Relaxed crystal structures

Na3LaO3 (Pm-3m), relaxed in HSE06:
{"group": "Pm-3m", "cell": {"a": 4.858}, "sites": [["Na", "3c", 0, 0.5, 0.5], ["La", "1a", 0, 0, 0], ["O", "3d", 0.5, 0, 0]]}

Na3LaO3 (P-31m), relaxed in HSE06:
{"group": "P-31m", "cell": {"a": 6.519, "c": 5.984}, "sites": [["La", "2c", "1/3", "2/3", 0], ["O", "6k", 0.3719, 0, 0.2312], ["Na", "6k", 0.3053, 0, 0.646]]}

LaPdBi (F-43m), relaxed in HSE06:
{"group": "F-43m", "cell": {"a": 6.907}, "sites": [["La", "4a", 0, 0, 0], ["Pd", "4c", 0.25, 0.25, 0.25], ["Bi", "4b", 0.5, 0.5, 0.5]]}

LaAgOTe (P4/nmm), relaxed in HSE06:
{"group": "P4/nmm", "origin": 2, "cell": {"a": 4.234, "c": 9.972}, "sites": [["Ag", "2a", 0.75, 0.25, 0], ["La", "2c", 0.25, 0.25, 0.3849], ["O", "2b", 0.75, 0.25, 0.5], ["Te", "2c", 0.25, 0.25, 0.8022]]}

LaCuAsO (P4/nmm), relaxed in HSE06:
{"group": "P4/nmm", "origin": 2, "cell": {"a": 4.1, "c": 8.583}, "sites": [["La", "2c", 0.25, 0.25, 0.36], ["Cu", "2a", 0.75, 0.25, 0], ["As", "2c", 0.25, 0.25, 0.8469], ["O", "2b", 0.75, 0.25, 0.5]]}

LaZnAsO (P4/nmm), relaxed in HSE06:
{"group": "P4/nmm", "origin": 2, "cell": {"a": 4.093, "c": 9.127}, "sites": [["La", "2c", 0.25, 0.25, 0.3682], ["Zn", "2a", 0.75, 0.25, 0], ["As", "2c", 0.25, 0.25, 0.83], ["O", "2b", 0.75, 0.25, 0.5]]}

La2SnTe (C2/c), relaxed in HSE06:
{"group": "C2/c", "cell": {"a": 9.256, "b": 18.455, "c": 8.011, "beta": 125.11}, "sites": [["La", "8f", 0.2377, 0.0627, 0.2424], ["La", "8f", 0.2463, 0.1876, 0.7426], ["Sn", "4e", 0, 0.1898, 0.25], ["Sn", "4e", 0, 0.9351, 0.25], ["Te", "4e", 0, 0.4396, 0.25], ["Te", "4e", 0, 0.6854, 0.25]]}

La2SnTe (I41/amd), relaxed in HSE06:
{"group": "I4_1/amd", "origin": 2, "cell": {"a": 6.517, "c": 13.122}, "sites": [["Sn", "4a", 0, 0.75, 0.125], ["Te", "4b", 0, 0.25, 0.375], ["La", "8e", 0, 0.25, 0.1216]]}

Na3LaO3 (R-3), relaxed in HSE06:
{"group": "R-3", "cell": {"a": 6.597, "c": 17.438}, "sites": [["La", "6c", 0, 0, 0.329], ["O", "18f", 0.3924, 0.0125, 0.0797], ["Na", "18f", 0.4036, 0.0461, 0.2149]]}
